Relaxed structures from a DFT study of these cases:
- an inhibitor layer of phenol (bound by phenol → C6H5O* + ½ H2) on bare Mo(110)
- a full inhibitor layer of phenol (bound by phenol → C6H5O* + ½ H2) on bare Mo(110)

They can include metastable forms and reference structures, such as a clean host or a free molecule. Learned potentials proposed many of the starting structures, and made any amorphous part.

A slab (C24H20Mo88O4), relaxed in r2SCAN+rVV10 with the first 44 atoms held:
136
Lattice="12.9631 0 0 -6.1003 11.8623 0 0 0 25" pbc="T T F"
Mo 6.482 0 6
Mo 9.15 0.539 6
Mo 11.819 1.078 6
Mo 1.525 1.618 6
Mo 4.194 2.157 6
Mo 6.863 2.696 6
Mo 9.532 3.235 6
Mo -0.762 3.774 6
Mo 1.906 4.314 6
Mo 4.575 4.853 6
Mo 7.244 5.392 6
Mo -3.05 5.931 6
Mo -0.381 6.47 6
Mo 2.288 7.01 6
Mo 4.957 7.549 6
Mo 7.625 8.088 6
Mo -2.669 8.627 6
Mo 0 9.166 6
Mo 2.669 9.706 6
Mo 5.338 10.245 6
Mo -4.957 10.784 6
Mo -2.288 11.323 6
Mo 0 0 8.223
Mo 2.669 0.539 8.223
Mo 5.338 1.078 8.223
Mo 8.007 1.618 8.223
Mo 10.676 2.157 8.223
Mo 0.381 2.696 8.223
Mo 3.05 3.235 8.223
Mo 5.719 3.774 8.223
Mo 8.388 4.314 8.223
Mo -1.906 4.853 8.223
Mo 0.763 5.392 8.223
Mo 3.431 5.931 8.223
Mo 6.1 6.47 8.223
Mo 8.769 7.01 8.223
Mo -1.525 7.549 8.223
Mo 1.144 8.088 8.223
Mo 3.813 8.627 8.223
Mo 6.482 9.166 8.223
Mo -3.813 9.706 8.223
Mo -1.144 10.245 8.223
Mo 1.525 10.784 8.223
Mo 4.194 11.323 8.223
Mo 6.509 -0.001 10.445
Mo 11.815 1.072 10.434
Mo 9.535 3.241 10.433
Mo 1.879 4.314 10.445
Mo 7.198 5.412 10.436
Mo 9.902 5.935 10.421
Mo 7.625 8.088 10.405
Mo 5.349 10.241 10.422
Mo -4.91 10.764 10.436
Mo 9.149 0.564 10.492
Mo 1.524 1.623 10.456
Mo 4.194 2.157 10.457
Mo 6.864 2.69 10.456
Mo -0.761 3.749 10.492
Mo 4.55 4.824 10.453
Mo -0.411 6.458 10.47
Mo 2.255 7.019 10.451
Mo 4.941 7.548 10.47
Mo -2.654 8.628 10.469
Mo 0.033 9.157 10.451
Mo 2.699 9.718 10.47
Mo -2.262 11.351 10.452
Mo 8.249 4.353 12.541
Mo -5.961 11.823 12.542
Mo 5.405 1.091 12.636
Mo 2.981 3.222 12.638
Mo 3.421 6.02 12.643
Mo 6.077 6.524 12.557
Mo 8.744 7.007 12.639
Mo -1.513 7.468 12.61
Mo 1.145 8.088 12.561
Mo 3.8 8.708 12.61
Mo 6.506 9.169 12.639
Mo -3.79 9.653 12.556
Mo -1.134 10.155 12.643
Mo 2.758 0.5 12.743
Mo 8.058 1.644 12.688
Mo 10.674 2.158 12.685
Mo 0.331 2.668 12.688
Mo 5.632 3.814 12.743
Mo -1.977 4.868 12.669
Mo 0.807 5.361 12.723
Mo 1.48 10.815 12.724
Mo 4.266 11.308 12.67
O 11.963 1.832 14.403
O 9.384 2.484 14.404
C 11.945 0.472 14.575
C 9.404 3.843 14.577
O 3.148 0.217 14.744
C 6.846 0.553 14.704
C 1.546 3.753 14.706
O 5.242 4.098 14.743
C 3.938 4.413 14.705
C 8.113 4.449 14.74
C -5.825 11.731 14.739
C -1.649 11.762 14.706
C 5.441 0.927 14.825
C 2.951 3.384 14.826
C -2.345 4.589 14.826
C 3.553 5.815 14.823
C 8.035 5.894 14.793
C -2.448 6.04 14.78
C 4.737 10.135 14.78
C 7.217 10.286 14.791
C -1.267 10.36 14.823
C 4.632 11.586 14.826
C 1.133 5.132 14.91
C 2.145 6.137 14.859
C 9.209 6.69 14.872
C 6.045 9.488 14.872
C 0.139 10.034 14.863
C 1.153 11.035 14.912
H 7.551 1.302 15.07
H 0.842 3.003 15.071
H -4.806 9.869 15.15
H 1.063 0.46 15.185
H 7.324 3.858 15.185
H 7.097 6.312 15.152
H -1.613 6.601 15.204
H 1.885 7.135 15.203
H 0.396 9.035 15.206
H 3.903 9.573 15.204
H 9.891 0.231 15.282
H 5.182 1.886 15.254
H 3.213 2.424 15.254
H -1.504 4.081 15.28
H 4.263 6.48 15.304
H -3.815 7.661 15.349
H 6.107 8.517 15.349
H -1.981 9.696 15.302
H 0.208 5.347 15.43
H 2.079 10.818 15.432

A slab (C18H15Mo88O3), relaxed in r2SCAN+rVV10 with the first 44 atoms held:
124
Lattice="12.9631 0 0 -6.1003 11.8623 0 0 0 25" pbc="T T F"
Mo 6.482 0 6
Mo 9.15 0.539 6
Mo 11.819 1.078 6
Mo 1.525 1.618 6
Mo 4.194 2.157 6
Mo 6.863 2.696 6
Mo 9.532 3.235 6
Mo -0.762 3.774 6
Mo 1.906 4.314 6
Mo 4.575 4.853 6
Mo 7.244 5.392 6
Mo -3.05 5.931 6
Mo -0.381 6.47 6
Mo 2.288 7.01 6
Mo 4.957 7.549 6
Mo 7.625 8.088 6
Mo -2.669 8.627 6
Mo 0 9.166 6
Mo 2.669 9.706 6
Mo 5.338 10.245 6
Mo -4.957 10.784 6
Mo -2.288 11.323 6
Mo 0 0 8.223
Mo 2.669 0.539 8.223
Mo 5.338 1.078 8.223
Mo 8.007 1.618 8.223
Mo 10.676 2.157 8.223
Mo 0.381 2.696 8.223
Mo 3.05 3.235 8.223
Mo 5.719 3.774 8.223
Mo 8.388 4.314 8.223
Mo -1.906 4.853 8.223
Mo 0.763 5.392 8.223
Mo 3.431 5.931 8.223
Mo 6.1 6.47 8.223
Mo 8.769 7.01 8.223
Mo -1.525 7.549 8.223
Mo 1.144 8.088 8.223
Mo 3.813 8.627 8.223
Mo 6.482 9.166 8.223
Mo -3.813 9.706 8.223
Mo -1.144 10.245 8.223
Mo 1.525 10.784 8.223
Mo 4.194 11.323 8.223
Mo 11.836 1.067 10.44
Mo 4.192 2.148 10.45
Mo 6.871 2.692 10.449
Mo 1.891 4.323 10.429
Mo 4.563 4.821 10.449
Mo 7.218 5.4 10.449
Mo 9.892 5.932 10.429
Mo 2.252 7.018 10.446
Mo 7.615 8.1 10.427
Mo 0.026 9.159 10.446
Mo 2.688 9.699 10.442
Mo 5.342 10.254 10.449
Mo 0.399 11.845 10.428
Mo 9.168 0.548 10.487
Mo 1.525 1.63 10.462
Mo 9.56 3.232 10.461
Mo -0.765 3.756 10.486
Mo -0.411 6.463 10.453
Mo 4.946 7.541 10.463
Mo -2.668 8.63 10.475
Mo -4.932 10.797 10.474
Mo -2.279 11.343 10.459
Mo 0.004 0.013 12.589
Mo 5.379 1.068 12.619
Mo 7.992 1.614 12.583
Mo 0.339 2.646 12.601
Mo 3 3.223 12.618
Mo 8.284 4.296 12.628
Mo 3.453 6.02 12.621
Mo 6.103 6.533 12.565
Mo -1.499 7.494 12.594
Mo 1.144 8.079 12.555
Mo 3.833 8.688 12.572
Mo 6.504 9.185 12.58
Mo -3.831 9.662 12.583
Mo 4.22 11.334 12.581
Mo 5.645 3.804 12.735
Mo -1.922 4.868 12.659
Mo 0.833 5.377 12.713
Mo 8.754 6.981 12.687
Mo -1.146 10.153 12.651
Mo 1.491 10.778 12.71
Mo 2.702 0.482 12.774
Mo 10.621 2.158 12.812
C 1.565 3.784 14.628
C 6.828 0.616 14.654
C 9.839 3.846 14.702
O 5.285 4.049 14.735
C 3.983 4.382 14.684
C -2.414 6.233 14.671
C -1.663 11.79 14.702
O 3.128 0.232 14.754
C 5.42 0.967 14.804
O 10.178 2.544 14.762
C 2.964 3.374 14.79
C 8.446 4.247 14.807
C -2.083 4.822 14.832
C 8.145 5.667 14.819
C 3.63 5.789 14.804
C 2.239 6.147 14.848
C -1.256 10.394 14.831
C 1.195 5.173 14.878
C 9.167 6.665 14.861
C 0.158 10.095 14.882
C 1.156 11.111 14.897
H 7.541 1.382 14.982
H 0.832 3.032 14.959
H -1.646 6.941 15.012
H 5.157 1.929 15.222
H 3.185 2.414 15.238
H 7.153 5.933 15.175
H 2.004 7.147 15.203
H 0.433 9.108 15.243
H 7.752 3.575 15.299
H -1.179 4.484 15.314
H 4.364 6.446 15.26
H -1.958 9.727 15.321
H 0.308 5.42 15.445
H 8.962 7.603 15.364
H 2.107 10.923 15.38
